Relaxed surfaces of Y2LaSeO4H (R-3m)

Miller indices refer to the conventional cell with roughly a = 3.9 Å, c = 65.1 Å. A slab's termination, or an adsorbate's site, needn't be the most stable one. Unless it was free, the lattice is the bulk crystal's, which may come from another functional.

A (0001) slab (2 H, 2 La, 8 O, 2 Se and 4 Y atoms), relaxed in r2SCAN+rVV10:
18
Lattice="3.8704 0 0 -1.9352 3.3519 0 0 0 36.9115" pbc="T T F"
H 0 0 7.838
O 0 0 8.798
La 0 2.235 10.153
O 1.935 1.117 10.868
O 0 2.235 12.58
Y 1.935 1.117 13.136
Se 0 0 15.094
Y 0 2.235 17.053
O 1.935 1.117 17.607
O 0 2.235 19.304
Y 1.935 1.117 19.859
Se 0 0 21.817
Y 0 2.235 23.775
O 1.935 1.117 24.331
O 0 2.235 26.043
La 1.935 1.117 26.758
O 0 0 28.113
H 0 0 29.073

A (0001) slab (4 H, 4 La, 16 O, 4 Se and 8 Y atoms), relaxed in r2SCAN+rVV10 with the first 20 atoms held:
36
Lattice="3.8704 0 0 -1.9352 3.3519 0 0 0 58.6581" pbc="T T F"
O 1.935 1.117 17.604
O 0 2.235 19.307
Y 1.935 1.117 19.862
Se 0 0 21.817
Y 0 2.235 23.771
O 1.935 1.117 24.329
O 0 2.235 26.044
La 1.935 1.117 26.758
O 0 0 28.116
H 0 0 29.091
H 0 2.235 29.567
O 0 2.235 30.542
La 1.935 1.117 31.9
O 0 0 32.614
O 1.935 1.117 34.329
Y 0 0 34.887
Se 0 2.235 36.841
Y 1.935 1.117 38.796
O 0 0 39.351
O 1.935 1.117 41.054
H 0 0 7.838
O 0 0 8.798
La 0 2.235 10.153
O 1.935 1.117 10.868
O 0 2.235 12.58
Y 1.935 1.117 13.136
Se 0 0 15.094
Y 0 2.235 17.053
Y 0 0 41.606
Se 0 2.235 43.564
Y 1.935 1.117 45.522
O 0 0 46.078
O 1.935 1.117 47.79
La 0 0 48.505
O 0 2.235 49.86
H 0 2.235 50.82
